Relaxed point defects in Cu2MnGeSe4 (Pmn21)

Each is one defect in a periodic cell, named by the atoms that it adds and removes. Nearby atoms may have rearranged, and its site needn't be the most stable one. Unless it was free, the lattice is the bulk crystal's, which may come from another functional.

One Cu vacancy (Cu15Ge8Mn8Se32, net moment 0.1 μB), relaxed in r2SCAN:
63
Lattice="7.9806 -6.8351 6.5506 -7.9806 -6.8351 6.5506 -7.9806 -6.8351 -6.5506" pbc="T T T"
Se -7.97 -8.977 -4.197
Se -5.86 -5.729 -4.239
Cu -5.988 -7.933 -3.3
Se -12.089 -11.62 -0.917
Se -3.981 -11.54 -0.915
Se -6.068 -7.908 -0.887
Se -1.939 -7.91 -0.888
Se -3.993 -4.691 -0.887
Se -7.991 -11.367 -0.77
Cu -5.992 -12.493 -0.011
Cu -1.927 -12.453 -0.044
Cu -10.037 -12.425 -0.019
Mn -4 -9.165 -0.05
Ge -7.99 -9.079 -0.04
Cu -5.998 -5.651 0.01
Cu -1.993 -5.66 0.005
Se -7.985 -15.817 2.367
Se -10.042 -12.572 2.395
Se -5.904 -12.594 2.396
Se -2.049 -12.582 2.38
Se -7.977 -8.959 2.369
Se -0.018 -8.977 2.356
Se -2.059 -5.754 2.403
Se 2.072 -5.759 2.393
Se -5.903 -5.748 2.405
Se -11.991 -15.965 2.488
Se -3.987 -15.977 2.506
Se -4.002 -9.136 2.496
Ge -3.974 -11.422 3.233
Mn 0.072 -11.369 3.194
Mn -7.974 -11.335 3.232
Mn 0.005 -4.502 3.234
Cu -5.983 -14.858 3.283
Cu -9.994 -14.843 3.253
Cu -1.989 -14.844 3.26
Ge -11.995 -11.441 3.25
Cu -5.984 -8.01 3.329
Cu -2.01 -8.013 3.283
Cu 1.997 -8.03 3.254
Ge -3.975 -4.587 3.283
Se -3.986 -11.526 5.641
Se -6.06 -14.767 5.686
Se -1.948 -14.766 5.672
Se -1.94 -7.895 5.686
Se 1.911 -7.923 5.665
Se 6.056 -7.915 5.681
Se -6.096 -7.849 5.707
Se -7.888 -18.205 5.821
Se -7.988 -11.379 5.773
Se -0.001 -11.37 5.753
Mn -3.999 -16.098 6.486
Ge -8.004 -15.952 6.49
Cu -5.992 -12.499 6.536
Cu -1.984 -12.498 6.543
Mn 3.989 -9.156 6.516
Ge -7.949 -9.081 6.484
Mn -4.054 -9.13 6.475
Ge -0.021 -9.089 6.507
Se -2.053 -12.582 8.949
Se -3.987 -15.99 9.043
Cu -2.011 -14.849 9.828
Ge -3.984 -11.412 9.777
Mn 0.012 -11.342 9.855
